Relaxed structures from a DFT study of the reaction O-H* + Si2Cl6 → O-Si(SiCl3)Cl2* + HCl (first ligand exchange; SiCl3 = trichlorosilyl) on hydroxylated monoclinic HfO2(-111), with 2.3 terminal OH and 2.3 bridging OH per nm²

They can include metastable forms and reference structures, such as a clean host or a free molecule. Learned potentials proposed many of the starting structures, and made any amorphous part.

A slab (Cl6H12Hf36O78Si2), relaxed in r2SCAN+rVV10 with the first 45 atoms held:
134
Lattice="11.8704 0 0 -4.9449 11.0328 0 0 0 27.5" pbc="T T F"
H 5.751 0.775 6.004
H 0.148 4.439 6
H 6.411 8.122 6.001
O 6.536 0.742 6.556
O 0.933 4.409 6.553
O 7.196 8.091 6.554
H 7.313 2.317 6.789
H 1.708 5.995 6.787
H -3.897 9.674 6.787
O 7.827 3.063 7.194
O 2.221 6.74 7.193
O -3.384 10.418 7.194
O 10.59 0.437 7.717
O 4.985 4.115 7.717
O -0.62 7.793 7.717
O 4.18 0.523 7.891
O -1.425 4.201 7.891
O 4.84 7.878 7.891
O 1.743 1.992 8.309
Hf 9.5 2.307 8.263
O 8.008 5.67 8.308
Hf 3.895 5.984 8.263
O 2.403 9.348 8.307
Hf -1.71 9.662 8.263
Hf 6.26 0.164 8.485
O 8.253 0.694 8.528
Hf 3.756 2.563 8.468
Hf 0.655 3.841 8.484
O 2.648 4.372 8.528
Hf -1.849 6.241 8.467
Hf 6.92 7.519 8.484
O -2.957 8.05 8.527
Hf 4.416 9.918 8.467
Hf 0.508 0.409 8.787
Hf 6.774 4.087 8.787
Hf 1.168 7.764 8.787
O 5.817 2.115 9.188
O 0.213 5.793 9.187
O 6.478 9.47 9.187
O -0.555 2.245 9.378
O 5.71 5.923 9.378
O 0.105 9.6 9.378
O 8.502 3.201 9.728
O 2.897 6.879 9.728
O -2.708 10.556 9.728
O 3.704 2.771 10.431
O -1.902 6.451 10.432
O 4.361 10.129 10.439
O 6.621 0.14 10.798
O 1.01 3.833 10.779
O 7.272 7.523 10.797
O 0.204 0.293 10.945
O 6.469 3.979 10.943
O 0.863 7.656 10.938
Hf 5.501 1.977 11.294
Hf -0.111 5.654 11.293
Hf 6.134 9.343 11.308
Hf -0.268 2.28 11.54
O 4.228 0.412 11.598
O -1.388 4.094 11.583
Hf 5.995 5.968 11.563
O 4.876 7.766 11.593
Hf 0.392 9.632 11.553
O 9.635 1.671 11.699
Hf 8.512 3.492 11.747
O 4.028 5.363 11.696
O -1.595 9.039 11.673
Hf -2.689 10.863 11.742
Hf 2.906 7.174 11.758
Hf 8.373 0.104 12.012
Hf 2.758 3.801 11.975
Hf -2.845 7.468 11.975
O 1.778 1.802 12.331
O 8.029 5.48 12.334
O 2.417 9.143 12.368
O 7.242 1.945 12.505
O 1.631 5.634 12.501
O -3.978 9.311 12.543
O 4.544 2.992 12.837
O -1.06 6.678 12.849
O 5.189 10.286 12.893
O -0.253 2.613 13.547
O 6.01 6.299 13.605
O 0.346 9.867 13.592
O 8.81 3.548 13.897
O 3.209 7.195 13.941
O -2.36 10.887 13.892
O 2.426 3.665 14.065
O -3.176 7.356 14.079
O 3.073 11.01 14.102
Hf 1.479 1.711 14.479
Hf 7.749 5.355 14.478
Hf 2.128 9.032 14.518
O 5.592 1.379 14.742
O -0.008 5.09 14.742
Hf -3.628 9.331 14.69
O 0.244 0.124 14.763
Hf 7.592 1.932 14.794
Hf 4.493 3.208 14.798
Hf 1.99 5.604 14.805
Hf -1.113 6.89 14.814
O 6.508 3.758 14.946
Hf 5.141 10.594 14.9
Hf -1.254 3.487 15.02
O 0.892 7.455 15.014
O 6.308 8.768 14.986
Hf 4.995 7.148 15.126
Hf -0.594 10.836 15.058
O 9.659 1.609 15.333
O 4.067 5.218 15.365
O -1.648 8.923 15.474
O 3.259 1.664 15.565
O -2.342 5.347 15.562
O 3.906 9.008 15.551
O 0.417 2.702 16.068
O 6.737 6.295 16.054
O 1.07 10.063 16.109
H 0.932 3.437 16.497
H 1.593 10.804 16.515
O 7.33 1.327 16.716
O 1.699 4.985 16.716
H 7.097 6.405 16.948
O -3.72 9.421 16.98
H -2.863 8.982 17.14
H 8.099 1.26 17.29
H 2.444 4.964 17.321
Cl 5.902 10.963 17.49
Cl 4.371 6.832 17.9
Si 7.132 9.269 18.348
Cl 8.086 7.284 18.745
Si 5.097 8.353 19.173
Cl 3.519 9.621 19.405
Cl -3.928 10.337 19.894
Cl 5.387 7.433 20.963

A slab (Cl6H12Hf36O78Si2), relaxed in r2SCAN+rVV10 with the first 45 atoms held:
134
Lattice="11.8704 0 0 -4.9449 11.0328 0 0 0 27.5" pbc="T T F"
H 5.751 0.775 6.004
H 0.148 4.439 6
H 6.411 8.122 6.001
O 6.536 0.742 6.556
O 0.933 4.409 6.553
O 7.196 8.091 6.554
H 7.313 2.317 6.789
H 1.708 5.995 6.787
H -3.897 9.674 6.787
O 7.827 3.063 7.194
O 2.221 6.74 7.193
O -3.384 10.418 7.194
O 10.59 0.437 7.717
O 4.985 4.115 7.717
O -0.62 7.793 7.717
O 4.18 0.523 7.891
O -1.425 4.201 7.891
O 4.84 7.878 7.891
O 1.743 1.992 8.309
Hf 9.5 2.307 8.263
O 8.008 5.67 8.308
Hf 3.895 5.984 8.263
O 2.403 9.348 8.307
Hf -1.71 9.662 8.263
Hf 6.26 0.164 8.485
O 8.253 0.694 8.528
Hf 3.756 2.563 8.468
Hf 0.655 3.841 8.484
O 2.648 4.372 8.528
Hf -1.849 6.241 8.467
Hf 6.92 7.519 8.484
O -2.957 8.05 8.527
Hf 4.416 9.918 8.467
Hf 0.508 0.409 8.787
Hf 6.774 4.087 8.787
Hf 1.168 7.764 8.787
O 5.817 2.115 9.188
O 0.213 5.793 9.187
O 6.478 9.47 9.187
O -0.555 2.245 9.378
O 5.71 5.923 9.378
O 0.105 9.6 9.378
O 8.502 3.201 9.728
O 2.897 6.879 9.728
O -2.708 10.556 9.728
O 3.703 2.771 10.433
O -1.902 6.449 10.432
O 4.36 10.126 10.439
O 6.62 0.141 10.798
O 1.011 3.829 10.78
O 7.271 7.523 10.798
O 0.208 0.297 10.945
O 6.467 3.978 10.942
O 0.862 7.655 10.938
Hf 5.499 1.979 11.296
Hf -0.109 5.652 11.293
Hf 6.131 9.344 11.31
Hf -0.267 2.281 11.543
O 4.227 0.414 11.599
O -1.385 4.092 11.59
Hf 5.993 5.967 11.562
O 4.876 7.766 11.6
Hf 0.391 9.632 11.55
O 9.634 1.673 11.692
Hf 8.512 3.489 11.744
O 4.027 5.36 11.69
O -1.596 9.04 11.671
Hf -2.689 10.866 11.741
Hf 2.905 7.169 11.76
Hf 8.375 0.106 12.012
Hf 2.758 3.8 11.981
Hf -2.843 7.468 11.971
O 1.779 1.804 12.343
O 8.03 5.477 12.326
O 2.416 9.141 12.367
O 7.242 1.945 12.505
O 1.628 5.628 12.5
O -3.976 9.314 12.54
O 4.546 2.997 12.845
O -1.058 6.676 12.848
O 5.196 10.308 12.887
O -0.254 2.6 13.556
O 6.002 6.278 13.604
O 0.337 9.868 13.589
O 8.812 3.539 13.895
O 3.208 7.175 13.936
O -2.37 10.887 13.893
O 2.438 3.675 14.08
O -3.175 7.348 14.072
O 3.07 11.011 14.099
Hf 1.477 1.706 14.491
Hf 7.755 5.344 14.464
Hf 2.119 9.027 14.507
O 5.585 1.381 14.745
O -0.007 5.087 14.75
Hf -3.634 9.325 14.683
O 0.25 0.118 14.828
Hf 7.592 1.927 14.796
Hf 4.497 3.211 14.809
Hf 1.99 5.606 14.82
Hf -1.115 6.885 14.812
O 6.51 3.752 14.948
O 6.296 8.758 14.914
Hf 5.134 10.584 14.904
Hf -1.255 3.48 15.028
O 0.886 7.455 15.012
Hf 5.003 7.146 15.126
Hf -0.6 10.834 15.058
O 9.659 1.604 15.347
O 4.068 5.239 15.433
O -1.663 8.925 15.48
O 3.893 8.994 15.517
O 3.258 1.664 15.57
O -2.341 5.338 15.558
O 6.753 6.277 16.034
O 0.418 2.706 16.08
O 1.067 10.061 16.102
H 0.931 3.439 16.512
H 1.589 10.804 16.507
O 7.321 1.324 16.716
O 1.7 5.011 16.737
H 7.041 6.23 16.955
O -3.824 9.214 16.969
H -2.959 8.803 17.153
H 8.091 1.254 17.288
H 2.47 4.981 17.311
Cl 5.743 10.73 17.523
Cl 5.162 7.743 18.06
Si 6.952 8.893 18.238
Cl 8.135 7.117 18.791
Cl 1.523 0.656 19.719
Si 7.284 10.089 20.236
Cl 5.514 10.731 21.009
Cl -3.619 9.045 21.687

A slab (Cl6H12Hf36O78Si2), relaxed in r2SCAN+rVV10 with the first 45 atoms held:
134
Lattice="11.8704 0 0 -4.9449 11.0328 0 0 0 27.5" pbc="T T F"
H 5.751 0.775 6.004
H 0.148 4.439 6
H 6.411 8.122 6.001
O 6.536 0.742 6.556
O 0.933 4.409 6.553
O 7.196 8.091 6.554
H 7.313 2.317 6.789
H 1.708 5.995 6.787
H -3.897 9.674 6.787
O 7.827 3.063 7.194
O 2.221 6.74 7.193
O -3.384 10.418 7.194
O 10.59 0.437 7.717
O 4.985 4.115 7.717
O -0.62 7.793 7.717
O 4.18 0.523 7.891
O -1.425 4.201 7.891
O 4.84 7.878 7.891
O 1.743 1.992 8.309
Hf 9.5 2.307 8.263
O 8.008 5.67 8.308
Hf 3.895 5.984 8.263
O 2.403 9.348 8.307
Hf -1.71 9.662 8.263
Hf 6.26 0.164 8.485
O 8.253 0.694 8.528
Hf 3.756 2.563 8.468
Hf 0.655 3.841 8.484
O 2.648 4.372 8.528
Hf -1.849 6.241 8.467
Hf 6.92 7.519 8.484
O -2.957 8.05 8.527
Hf 4.416 9.918 8.467
Hf 0.508 0.409 8.787
Hf 6.774 4.087 8.787
Hf 1.168 7.764 8.787
O 5.817 2.115 9.188
O 0.213 5.793 9.187
O 6.478 9.47 9.187
O -0.555 2.245 9.378
O 5.71 5.923 9.378
O 0.105 9.6 9.378
O 8.502 3.201 9.728
O 2.897 6.879 9.728
O -2.708 10.556 9.728
O 3.704 2.775 10.432
O -1.902 6.45 10.431
O 4.362 10.131 10.439
O 6.621 0.142 10.798
O 1.013 3.832 10.781
O 7.271 7.522 10.796
O 0.205 0.294 10.945
O 6.467 3.979 10.944
O 0.863 7.656 10.938
Hf 5.5 1.978 11.295
Hf -0.108 5.653 11.291
Hf 6.133 9.343 11.309
Hf -0.267 2.28 11.54
O 4.228 0.412 11.596
O -1.386 4.093 11.583
Hf 5.994 5.969 11.565
O 4.874 7.766 11.591
Hf 0.393 9.633 11.553
O 9.636 1.672 11.7
Hf 8.512 3.492 11.747
O 4.027 5.363 11.702
O -1.594 9.037 11.673
Hf -2.688 10.861 11.74
Hf 2.905 7.175 11.759
Hf 8.374 0.105 12.013
Hf 2.757 3.802 11.983
Hf -2.846 7.467 11.971
O 1.781 1.8 12.331
O 8.03 5.479 12.332
O 2.418 9.146 12.367
O 7.243 1.946 12.506
O 1.629 5.635 12.504
O -3.979 9.31 12.54
O 4.539 2.987 12.841
O -1.06 6.674 12.843
O 5.189 10.287 12.893
O -0.247 2.614 13.549
O 6.02 6.311 13.602
O 0.347 9.867 13.592
O 8.816 3.55 13.895
O 3.205 7.207 13.944
O -2.358 10.883 13.889
O 2.414 3.662 14.081
O -3.174 7.357 14.073
O 3.076 11.011 14.104
Hf 1.489 1.702 14.471
Hf 7.747 5.356 14.477
Hf 2.13 9.035 14.519
O 5.598 1.374 14.746
Hf -3.629 9.329 14.689
O 0.246 0.124 14.762
Hf 7.595 1.931 14.797
Hf 4.496 3.206 14.803
O -0.008 5.094 14.765
Hf 2.003 5.611 14.815
Hf -1.115 6.894 14.804
O 6.514 3.755 14.944
Hf 5.143 10.593 14.903
Hf -1.255 3.489 15.012
O 0.888 7.457 15.015
O 6.308 8.769 14.982
Hf 4.994 7.146 15.129
Hf -0.592 10.835 15.06
O 9.666 1.613 15.335
O 4.086 5.207 15.306
O -1.647 8.92 15.474
O 3.259 1.653 15.564
O -2.343 5.35 15.562
O 3.908 9.01 15.555
O 0.429 2.701 16.075
O 6.741 6.298 16.052
O 1.069 10.059 16.113
H 0.979 3.379 16.522
H 1.594 10.801 16.519
O 7.337 1.32 16.716
O 1.844 5.165 16.768
H 7.091 6.388 16.952
O -3.723 9.407 16.975
H -2.867 8.969 17.137
H 8.106 1.25 17.29
H 1.155 5.495 17.349
Cl 5.906 10.963 17.488
Cl 4.35 6.789 17.877
Si 7.123 9.247 18.337
Cl 8.099 7.266 18.738
Si 5.083 8.31 19.122
Cl 3.512 9.591 19.352
Cl -3.948 10.307 19.897
Cl 5.38 7.415 20.926

A slab (Cl6H12Hf36O78Si2), relaxed in r2SCAN+rVV10 with the first 45 atoms held:
134
Lattice="11.8704 0 0 -4.9449 11.0328 0 0 0 27.5" pbc="T T F"
H 5.751 0.775 6.004
H 0.148 4.439 6
H 6.411 8.122 6.001
O 6.536 0.742 6.556
O 0.933 4.409 6.553
O 7.196 8.091 6.554
H 7.313 2.317 6.789
H 1.708 5.995 6.787
H -3.897 9.674 6.787
O 7.827 3.063 7.194
O 2.221 6.74 7.193
O -3.384 10.418 7.194
O 10.59 0.437 7.717
O 4.985 4.115 7.717
O -0.62 7.793 7.717
O 4.18 0.523 7.891
O -1.425 4.201 7.891
O 4.84 7.878 7.891
O 1.743 1.992 8.309
Hf 9.5 2.307 8.263
O 8.008 5.67 8.308
Hf 3.895 5.984 8.263
O 2.403 9.348 8.307
Hf -1.71 9.662 8.263
Hf 6.26 0.164 8.485
O 8.253 0.694 8.528
Hf 3.756 2.563 8.468
Hf 0.655 3.841 8.484
O 2.648 4.372 8.528
Hf -1.849 6.241 8.467
Hf 6.92 7.519 8.484
O -2.957 8.05 8.527
Hf 4.416 9.918 8.467
Hf 0.508 0.409 8.787
Hf 6.774 4.087 8.787
Hf 1.168 7.764 8.787
O 5.817 2.116 9.188
O 0.213 5.793 9.187
O 6.478 9.47 9.187
O -0.556 2.245 9.378
O 5.71 5.923 9.378
O 0.104 9.6 9.378
O 8.502 3.201 9.728
O 2.897 6.879 9.728
O -2.708 10.556 9.728
O 3.698 2.764 10.435
O -1.907 6.442 10.433
O 4.359 10.124 10.436
O 6.615 0.148 10.789
O 1.008 3.825 10.788
O 7.272 7.505 10.787
O 0.205 0.301 10.94
O 6.47 3.976 10.938
O 0.865 7.654 10.937
Hf 5.493 1.976 11.296
Hf -0.114 5.653 11.295
Hf 6.148 9.335 11.3
Hf 5.997 5.955 11.543
Hf 0.393 9.632 11.544
O 4.226 0.413 11.619
Hf -0.269 2.278 11.558
O -1.381 4.091 11.615
O 4.883 7.768 11.615
O 9.627 1.681 11.686
O 4.019 5.358 11.675
O -1.585 9.037 11.674
Hf 8.514 3.496 11.753
Hf 2.906 7.171 11.751
Hf -2.699 10.851 11.751
Hf 8.365 0.114 11.993
Hf 2.755 3.796 11.985
Hf -2.85 7.476 11.981
O 1.769 1.794 12.357
O 8.033 5.472 12.352
O 2.429 9.146 12.355
O 7.24 1.951 12.507
O 1.628 5.626 12.506
O -3.975 9.309 12.505
O 4.552 3.008 12.845
O -1.053 6.684 12.844
O 5.209 10.354 12.857
O -0.273 2.553 13.592
O 5.983 6.216 13.573
O 0.378 9.883 13.575
O 8.808 3.534 13.929
O 3.195 7.193 13.918
O -2.405 10.88 13.921
O 2.427 3.659 14.082
O -3.183 7.344 14.071
O 3.079 11.004 14.088
Hf 1.472 1.68 14.506
Hf 7.731 5.363 14.505
Hf 2.129 9.03 14.509
O 5.599 1.39 14.736
Hf 7.595 1.925 14.796
Hf 4.498 3.211 14.807
O -0.013 5.069 14.764
Hf 1.983 5.601 14.801
Hf -1.112 6.896 14.806
O 6.256 8.745 14.76
Hf -3.622 9.28 14.801
Hf 5.151 10.564 14.832
O 0.247 0.094 15
O 6.51 3.771 15.003
Hf 5.003 7.14 15.038
O 0.902 7.446 15.009
Hf -0.596 10.822 15.032
Hf -1.266 3.473 15.07
O 9.667 1.562 15.365
O 4.057 5.244 15.409
O -1.548 8.926 15.409
O 3.271 1.667 15.568
O -2.353 5.369 15.557
O 3.912 8.999 15.571
O 0.438 2.7 16.114
O 6.679 6.383 16.098
O 1.078 10.067 16.099
H 0.956 3.464 16.492
H 7.202 7.134 16.493
H 1.597 10.817 16.494
O 7.316 1.333 16.725
O 1.709 4.994 16.731
O 7.983 8.64 16.725
H -3.077 8.589 17.239
H 8.107 1.291 17.267
H 2.51 4.944 17.259
Cl 5.4 10.494 17.878
Cl 9.828 3.602 18.012
Cl 1.723 0.51 18.141
Si -0.122 0.499 18.965
Si -0.859 2.683 19.428
Cl 0.761 3.841 19.79
Cl 6.925 10.593 20.767
Cl 9.841 2.582 21.09

A slab (Cl5H11Hf36O78Si2), relaxed in r2SCAN+rVV10 with the first 45 atoms held:
132
Lattice="11.8704 0 0 -4.9449 11.0328 0 0 0 27.5" pbc="T T F"
H 5.751 0.775 6.004
H 0.148 4.439 6
H 6.411 8.122 6.001
O 6.536 0.742 6.556
O 0.933 4.409 6.553
O 7.196 8.091 6.554
H 7.313 2.317 6.789
H 1.708 5.995 6.787
H -3.897 9.674 6.787
O 7.827 3.063 7.194
O 2.221 6.74 7.193
O -3.384 10.418 7.194
O 10.59 0.437 7.717
O 4.985 4.115 7.717
O -0.62 7.793 7.717
O 4.18 0.523 7.891
O -1.425 4.201 7.891
O 4.84 7.878 7.891
O 1.743 1.992 8.309
Hf 9.5 2.307 8.263
O 8.008 5.67 8.308
Hf 3.895 5.984 8.263
O 2.403 9.348 8.307
Hf -1.71 9.662 8.263
Hf 6.26 0.164 8.485
O 8.253 0.694 8.528
Hf 3.756 2.563 8.468
Hf 0.655 3.841 8.484
O 2.648 4.372 8.528
Hf -1.849 6.241 8.467
Hf 6.92 7.519 8.484
O -2.957 8.05 8.527
Hf 4.416 9.918 8.467
Hf 0.508 0.409 8.787
Hf 6.774 4.087 8.787
Hf 1.168 7.764 8.787
O 5.817 2.115 9.188
O 0.213 5.793 9.187
O 6.478 9.47 9.187
O -0.555 2.245 9.378
O 5.71 5.923 9.378
O 0.105 9.6 9.378
O 8.502 3.201 9.728
O 2.897 6.879 9.728
O -2.708 10.556 9.728
O 3.695 2.754 10.43
O -1.909 6.444 10.436
O 4.358 10.119 10.434
O 6.604 0.14 10.789
O 1.008 3.816 10.785
O 7.282 7.506 10.797
O 0.209 0.293 10.941
O 6.476 3.984 10.938
O 0.863 7.662 10.941
Hf 5.493 1.975 11.291
Hf -0.116 5.655 11.301
Hf 6.15 9.332 11.293
Hf -0.267 2.271 11.541
Hf 5.999 5.962 11.543
O 4.226 0.412 11.64
O -1.38 4.084 11.609
O 4.883 7.773 11.606
Hf 0.385 9.632 11.587
O 9.627 1.675 11.666
Hf 8.513 3.49 11.75
O 4.023 5.368 11.668
Hf 2.901 7.181 11.748
O -1.59 9.03 11.678
Hf -2.689 10.843 11.755
Hf 8.357 0.122 11.978
Hf 2.758 3.807 11.966
Hf -2.828 7.457 12.005
O 1.781 1.776 12.363
O 8.042 5.473 12.369
O 2.413 9.161 12.363
O 7.231 1.945 12.488
O 1.634 5.637 12.486
O -3.975 9.305 12.521
O 4.562 3.027 12.825
O 5.204 10.354 12.847
O -1.051 6.654 12.857
O -0.279 2.527 13.566
O 5.996 6.243 13.575
O 0.314 9.848 13.64
O 8.801 3.48 13.897
O 3.214 7.198 13.907
O 2.423 3.688 14.043
O -2.376 10.839 13.979
O -3.115 7.361 14.124
O 3.084 11.026 14.075
Hf 1.472 1.689 14.501
Hf 7.736 5.344 14.499
Hf 2.107 9.034 14.503
O 5.6 1.417 14.738
O -0.001 5.038 14.739
Hf 7.598 1.927 14.811
Hf 4.498 3.263 14.778
Hf 1.998 5.602 14.796
O 6.25 8.76 14.755
Hf -3.682 9.303 14.756
Hf 5.125 10.574 14.81
Hf -1.077 6.791 14.87
O 0.226 0.103 14.979
Hf -1.266 3.429 15.039
O 6.517 3.782 14.981
Hf 4.995 7.151 15.04
O 0.912 7.426 14.957
Hf -0.576 10.929 15.147
O 9.666 1.556 15.413
O 4.07 5.263 15.395
O 3.268 1.762 15.495
O 9.512 5.247 15.521
O 3.922 9.013 15.559
O -1.546 8.917 15.664
O 0.43 2.7 16.082
O 6.687 6.378 16.09
O 1.163 10.079 16.065
H 0.943 3.45 16.493
H 1.658 10.783 16.549
H 7.203 7.045 16.585
O 7.307 1.391 16.739
O 1.719 4.974 16.701
O -3.715 8.727 16.722
H 8.051 1.403 17.346
H 2.464 4.955 17.306
Si -2.182 8.788 17.298
Cl -0.901 6.989 17.557
Cl -1.349 10.84 17.677
Si -2.867 8.623 19.538
Cl 7.913 6.885 19.72
Cl -4.115 10.182 20.019
Cl -1.353 8.58 20.913

A slab (Cl5H11Hf36O78Si2), relaxed in r2SCAN+rVV10 with the first 45 atoms held:
132
Lattice="11.8704 0 0 -4.9449 11.0328 0 0 0 27.5" pbc="T T F"
H 5.751 0.775 6.004
H 0.148 4.439 6
H 6.411 8.122 6.001
O 6.536 0.742 6.556
O 0.933 4.409 6.553
O 7.196 8.091 6.554
H 7.313 2.317 6.789
H 1.708 5.995 6.787
H -3.897 9.674 6.787
O 7.827 3.063 7.194
O 2.221 6.74 7.193
O -3.384 10.418 7.194
O 10.59 0.437 7.717
O 4.985 4.115 7.717
O -0.62 7.793 7.717
O 4.18 0.523 7.891
O -1.425 4.201 7.891
O 4.84 7.878 7.891
O 1.743 1.992 8.309
Hf 9.5 2.307 8.263
O 8.008 5.67 8.308
Hf 3.895 5.984 8.263
O 2.403 9.348 8.307
Hf -1.71 9.662 8.263
Hf 6.26 0.164 8.485
O 8.253 0.694 8.528
Hf 3.756 2.563 8.468
Hf 0.655 3.841 8.484
O 2.648 4.372 8.528
Hf -1.849 6.241 8.467
Hf 6.92 7.519 8.484
O -2.957 8.05 8.527
Hf 4.416 9.918 8.467
Hf 0.508 0.409 8.787
Hf 6.774 4.087 8.787
Hf 1.168 7.764 8.787
O 5.817 2.115 9.188
O 0.213 5.793 9.187
O 6.478 9.47 9.187
O -0.555 2.245 9.378
O 5.71 5.923 9.378
O 0.105 9.6 9.378
O 8.502 3.201 9.728
O 2.897 6.879 9.728
O -2.708 10.556 9.728
O 3.695 2.76 10.432
O -1.908 6.444 10.436
O 4.358 10.121 10.433
O 6.604 0.142 10.788
O 1.011 3.814 10.788
O 7.283 7.506 10.796
O 0.21 0.294 10.941
O 6.475 3.985 10.939
O 0.863 7.662 10.941
Hf 5.491 1.977 11.291
Hf -0.114 5.653 11.299
Hf 6.149 9.332 11.293
Hf -0.266 2.271 11.541
Hf 5.999 5.964 11.544
O 4.226 0.411 11.638
O -1.378 4.082 11.609
O 4.881 7.774 11.599
Hf 0.386 9.633 11.585
O 9.628 1.675 11.666
Hf 8.514 3.489 11.748
O 4.024 5.368 11.677
Hf 2.9 7.181 11.749
O -1.589 9.028 11.679
Hf -2.688 10.839 11.752
Hf 8.357 0.123 11.976
Hf 2.757 3.809 11.976
Hf -2.829 7.456 12.003
O 1.785 1.773 12.364
O 8.045 5.471 12.368
O 2.412 9.164 12.361
O 7.232 1.946 12.488
O 1.635 5.638 12.484
O -3.977 9.305 12.52
O 4.555 3.021 12.828
O 5.204 10.353 12.847
O -1.053 6.647 12.854
O -0.274 2.526 13.569
O 6.014 6.27 13.57
O 0.315 9.85 13.639
O 8.81 3.479 13.894
O 3.214 7.213 13.91
O -2.374 10.831 13.981
O 2.408 3.681 14.06
O -3.11 7.367 14.126
O 3.088 11.028 14.076
Hf 1.483 1.682 14.492
Hf 7.735 5.345 14.496
Hf 2.112 9.036 14.502
O 5.608 1.41 14.742
Hf 7.604 1.927 14.812
Hf 4.501 3.258 14.782
O 0.001 5.038 14.756
Hf 2.014 5.611 14.809
O 6.251 8.763 14.758
Hf -3.687 9.304 14.756
Hf 5.127 10.575 14.81
Hf -1.076 6.792 14.862
O 0.906 7.431 14.938
O 0.227 0.106 14.977
Hf -1.266 3.432 15.031
O 6.525 3.779 14.972
Hf 4.995 7.149 15.042
Hf -0.568 10.927 15.146
O 4.098 5.245 15.318
O 9.673 1.56 15.418
O 3.271 1.749 15.494
O 9.509 5.247 15.518
O 3.926 9.018 15.561
O -1.537 8.907 15.682
O 0.445 2.7 16.093
O 6.687 6.373 16.091
O 1.163 10.074 16.07
H 0.984 3.395 16.524
H 7.198 7.028 16.603
H 1.66 10.778 16.552
O 7.314 1.387 16.739
O -3.717 8.763 16.733
O 1.861 5.212 16.756
H 8.059 1.4 17.345
H 1.161 5.556 17.318
Si -2.183 8.813 17.299
Cl -0.892 6.946 17.559
Cl -1.354 10.845 17.688
Si -2.812 8.566 19.547
Cl 7.965 6.831 19.699
Cl -4.034 10.115 20.104
Cl -1.26 8.475 20.874

A slab (Cl5H11Hf36O78Si2), relaxed in r2SCAN+rVV10 with the first 45 atoms held:
132
Lattice="11.8704 0 0 -4.9449 11.0328 0 0 0 27.5" pbc="T T F"
H 5.751 0.775 6.004
H 0.148 4.439 6
H 6.411 8.122 6.001
O 6.536 0.742 6.556
O 0.933 4.409 6.553
O 7.196 8.091 6.554
H 7.313 2.317 6.789
H 1.708 5.995 6.787
H -3.897 9.674 6.787
O 7.827 3.063 7.194
O 2.221 6.74 7.193
O -3.384 10.418 7.194
O 10.59 0.437 7.717
O 4.985 4.115 7.717
O -0.62 7.793 7.717
O 4.18 0.523 7.891
O -1.425 4.201 7.891
O 4.84 7.878 7.891
O 1.743 1.992 8.309
Hf 9.5 2.307 8.263
O 8.008 5.67 8.308
Hf 3.895 5.984 8.263
O 2.403 9.348 8.307
Hf -1.71 9.662 8.263
Hf 6.26 0.164 8.485
O 8.253 0.694 8.528
Hf 3.756 2.563 8.468
Hf 0.655 3.841 8.484
O 2.648 4.372 8.528
Hf -1.849 6.241 8.467
Hf 6.92 7.519 8.484
O -2.957 8.05 8.527
Hf 4.416 9.918 8.467
Hf 0.508 0.409 8.787
Hf 6.774 4.087 8.787
Hf 1.168 7.764 8.787
O 5.817 2.115 9.188
O 0.213 5.793 9.187
O 6.478 9.47 9.187
O -0.555 2.245 9.378
O 5.71 5.923 9.378
O 0.105 9.6 9.378
O 8.502 3.201 9.728
O 2.897 6.879 9.728
O -2.708 10.556 9.728
O 3.703 2.769 10.433
O -1.907 6.45 10.433
O 4.362 10.124 10.439
O 6.617 0.147 10.793
O 1.008 3.828 10.782
O 7.274 7.512 10.794
O 0.206 0.296 10.942
O 6.471 3.976 10.94
O 0.862 7.657 10.94
Hf 5.495 1.976 11.297
Hf -0.114 5.654 11.294
Hf 6.145 9.338 11.305
Hf -0.268 2.278 11.541
Hf 5.998 5.957 11.546
O 4.224 0.414 11.602
O -1.384 4.091 11.602
O 4.885 7.768 11.617
Hf 0.391 9.636 11.561
O 9.628 1.677 11.683
Hf 8.512 3.49 11.75
O 4.024 5.36 11.676
O -1.588 9.036 11.685
Hf -2.691 10.856 11.748
Hf 2.903 7.172 11.751
Hf 8.366 0.113 12.001
Hf 2.758 3.8 11.98
Hf -2.849 7.469 11.987
O 1.774 1.798 12.343
O 8.036 5.47 12.349
O 2.427 9.148 12.357
O 7.237 1.946 12.512
O 1.628 5.63 12.497
O -3.97 9.311 12.525
O 4.552 3.001 12.848
O -1.066 6.673 12.847
O 5.207 10.34 12.871
O -0.272 2.563 13.562
O 5.994 6.219 13.58
O 0.379 9.916 13.591
O 8.801 3.531 13.914
O 3.201 7.188 13.912
O -2.384 10.893 13.919
O 2.429 3.671 14.072
O -3.202 7.328 14.095
O 3.089 11.011 14.097
Hf 1.475 1.697 14.49
Hf 7.743 5.346 14.497
Hf 2.127 9.033 14.505
O -0.006 5.069 14.747
Hf -3.595 9.304 14.75
O 5.591 1.391 14.772
Hf 7.591 1.924 14.809
Hf 4.494 3.215 14.811
Hf 1.985 5.603 14.809
Hf -1.112 6.885 14.81
O 6.276 8.744 14.799
O 0.253 0.105 14.93
Hf 5.155 10.566 14.855
Hf -1.259 3.47 15.03
O 6.509 3.769 14.997
Hf 4.998 7.147 15.032
O 0.903 7.445 14.998
Hf -0.599 10.828 15.094
O -1.551 8.897 15.335
O 9.664 1.583 15.381
O 4.063 5.249 15.411
O 3.251 1.684 15.561
O -2.348 5.337 15.575
O 3.917 8.989 15.556
O 0.413 2.705 16.081
O 6.673 6.348 16.116
O 1.12 10.054 16.09
H 0.932 3.446 16.494
H 1.632 10.798 16.504
H 7.2 6.983 16.622
O 7.325 1.327 16.737
O 1.707 4.991 16.731
O -3.812 9.054 16.799
H 8.105 1.301 17.297
H 2.495 4.952 17.279
Cl 5.72 10.719 17.814
Si 7.498 9.66 18.138
Cl -0.99 10.745 18.145
Cl 1.715 2.037 18.977
Si 2.158 0.062 19.121
Cl 7.025 8.189 19.478
Cl -2.47 10.628 21.075
